Relaxed surfaces of CdSc2Se4 (Fd-3m)

Miller indices refer to the conventional cell with roughly a = 11.3 Å. A slab's termination, or an adsorbate's site, needn't be the most stable one. Unless it was free, the lattice is the bulk crystal's, which may come from another functional.

A (100) slab (8 Cd, 16 Sc and 32 Se atoms), relaxed in r2SCAN+rVV10 with the first 26 atoms held:
56
Lattice="7.86 0 0 0 15.72 0 0 0 26.0157" pbc="T T F"
Se 1.816 1.965 11.513
Se 6.044 1.965 11.513
Se 1.816 9.825 11.513
Se 6.044 9.825 11.513
Sc 0 0 11.618
Sc 0 3.93 11.618
Sc 0 7.86 11.618
Sc 0 11.79 11.618
Se 1.816 5.895 11.724
Se 6.044 5.895 11.724
Se 1.816 13.755 11.724
Se 6.044 13.755 11.724
Cd 3.93 1.965 13.008
Cd 3.93 9.825 13.008
Se 0 4.079 14.292
Se 0 7.711 14.292
Se 0 11.939 14.292
Se 0 15.571 14.292
Sc 1.965 5.895 14.397
Sc 5.895 5.895 14.397
Sc 1.965 13.755 14.397
Sc 5.895 13.755 14.397
Se 3.93 4.079 14.503
Se 3.93 7.711 14.503
Se 3.93 11.939 14.503
Se 3.93 15.571 14.503
Se 3.93 3.882 8.363
Se 3.93 7.908 8.363
Cd 0 13.755 8.503
Se 3.93 0.266 8.556
Se 3.93 11.524 8.556
Se 0 0.44 8.733
Se 0 11.35 8.733
Se 0 3.804 8.915
Se 0 7.986 8.915
Sc 2.092 2.166 8.958
Sc 5.768 2.166 8.958
Sc 2.092 9.624 8.958
Sc 5.768 9.624 8.958
Cd 3.93 13.755 9.94
Cd 3.93 5.895 10.071
Cd 0 2.109 16.033
Cd 0 9.681 16.033
Sc 3.93 0.366 17.049
Sc 3.93 11.424 17.049
Sc 3.93 4.049 17.073
Se 2.063 5.895 17.113
Se 5.797 5.895 17.113
Sc 3.93 7.741 17.073
Se 2.401 13.755 17.257
Se 5.459 13.755 17.257
Cd 0 13.755 17.377
Se 2.115 2.051 17.575
Se 5.745 2.051 17.575
Se 2.115 9.739 17.575
Se 5.745 9.739 17.575

A (111) slab (8 Cd, 16 Sc and 32 Se atoms), relaxed in r2SCAN+rVV10:
56
Lattice="7.86 0 0 0 13.6139 0 0 0 27.7353" pbc="T T F"
Sc 5.895 3.355 7.891
Se 0.276 11.246 8.839
Se 3.654 11.246 8.839
Se 1.965 8.086 8.853
Se 5.895 1.17 9.018
Se 3.98 4.45 8.959
Se 7.81 4.45 8.959
Se 1.965 1.154 9.115
Se 5.895 7.913 9.064
Cd 5.895 12.073 9.531
Cd 1.965 5.905 10.124
Sc 0.036 9.104 10.366
Sc 3.894 9.104 10.366
Sc 5.895 5.796 10.55
Sc 1.965 12.445 10.47
Sc 0.086 2.168 10.613
Sc 3.844 2.168 10.613
Se 5.895 3.416 11.9
Se 1.965 10.182 11.946
Se 4.031 6.872 12.142
Se 7.759 6.872 12.142
Se 5.895 10.044 12.103
Se 0.134 0.049 12.208
Se 3.796 0.049 12.208
Se 1.965 3.288 12.181
Cd 5.895 12.413 13.235
Cd 1.965 5.694 13.32
Sc 5.895 8.015 13.833
Sc 1.965 1.061 13.902
Cd 5.895 3.382 14.415
Cd 1.965 10.277 14.5
Se 4.064 9.027 15.528
Se 7.726 9.027 15.528
Se 0.101 2.203 15.593
Se 3.829 2.203 15.593
Se 5.895 5.788 15.554
Se 1.965 12.646 15.632
Se 1.965 5.66 15.836
Se 5.895 12.508 15.789
Sc 4.016 6.908 17.122
Sc 7.774 6.908 17.122
Sc 1.965 3.28 17.185
Sc 5.895 10.245 17.265
Sc 3.966 13.586 17.369
Sc 7.824 13.586 17.369
Cd 5.895 3.171 17.612
Cd 1.965 10.617 18.204
Se 5.895 7.922 18.62
Se 1.965 1.163 18.671
Se 1.965 7.906 18.718
Se 0.05 4.626 18.776
Se 3.88 4.626 18.776
Se 5.895 0.99 18.882
Se 4.206 11.444 18.896
Se 7.584 11.444 18.896
Sc 1.965 5.721 19.845

A (100) slab (12 Cd, 24 Sc and 48 Se atoms), relaxed in r2SCAN+rVV10 with the first 30 atoms held:
84
Lattice="7.86 0 0 0 15.72 0 0 0 31.5736" pbc="T T F"
Cd 3.93 1.965 13.008
Cd 3.93 9.825 13.008
Se 0 4.079 14.292
Se 0 7.711 14.292
Se 0 11.939 14.292
Se 0 15.571 14.292
Sc 1.965 5.895 14.397
Sc 5.895 5.895 14.397
Sc 1.965 13.755 14.397
Sc 5.895 13.755 14.397
Se 3.93 4.079 14.503
Se 3.93 7.711 14.503
Se 3.93 11.939 14.503
Se 3.93 15.571 14.503
Cd 0 1.965 15.787
Cd 0 9.825 15.787
Se 2.114 5.895 17.071
Se 5.746 5.895 17.071
Se 2.114 13.755 17.071
Se 5.746 13.755 17.071
Sc 3.93 0 17.176
Sc 3.93 3.93 17.176
Sc 3.93 7.86 17.176
Sc 3.93 11.79 17.176
Se 2.114 1.965 17.282
Se 5.746 1.965 17.282
Se 2.114 9.825 17.282
Se 5.746 9.825 17.282
Cd 0 5.895 18.566
Cd 0 13.755 18.566
Se 3.93 3.845 8.32
Se 3.93 7.946 8.319
Se 3.93 0.297 8.554
Se 3.93 11.495 8.55
Se 0 0.466 8.719
Se 0 11.328 8.72
Cd 0 13.757 8.813
Se 0 3.827 8.886
Se 0 7.967 8.883
Sc 2.09 2.158 9.017
Sc 5.77 2.158 9.017
Sc 2.091 9.634 9.015
Sc 5.769 9.634 9.015
Cd 3.93 5.895 9.93
Cd 3.93 13.756 9.852
Sc 0 4.036 11.514
Sc 0 7.757 11.509
Sc 0 0.028 11.599
Se 1.797 2.001 11.589
Se 6.063 2.001 11.589
Se 1.798 9.791 11.587
Se 6.062 9.791 11.587
Sc 0 11.763 11.595
Se 1.827 13.754 11.577
Se 6.033 13.754 11.577
Se 1.91 5.899 11.694
Se 5.95 5.899 11.694
Se 3.93 3.787 19.846
Se 3.93 0.055 19.889
Se 3.93 11.729 19.918
Se 0 0.156 20.02
Se 0 3.765 20.004
Se 3.93 7.931 19.988
Se 0 8.069 19.965
Sc 2.03 9.867 20.011
Sc 5.83 9.867 20.011
Sc 2.015 1.928 20.07
Sc 5.845 1.928 20.07
Se 0 11.645 20.052
Cd 3.93 5.539 21.675
Cd 3.93 13.806 21.719
Sc 0 7.825 22.521
Sc 0 0.084 22.611
Sc 0 3.905 22.573
Sc 0 12.027 22.622
Se 1.839 2.037 22.715
Se 6.021 2.037 22.715
Cd 3.93 8.309 22.842
Se 1.783 9.852 22.771
Se 6.077 9.852 22.771
Se 1.75 13.838 23.145
Se 6.11 13.838 23.145
Se 1.814 6.006 23.165
Se 6.046 6.006 23.165
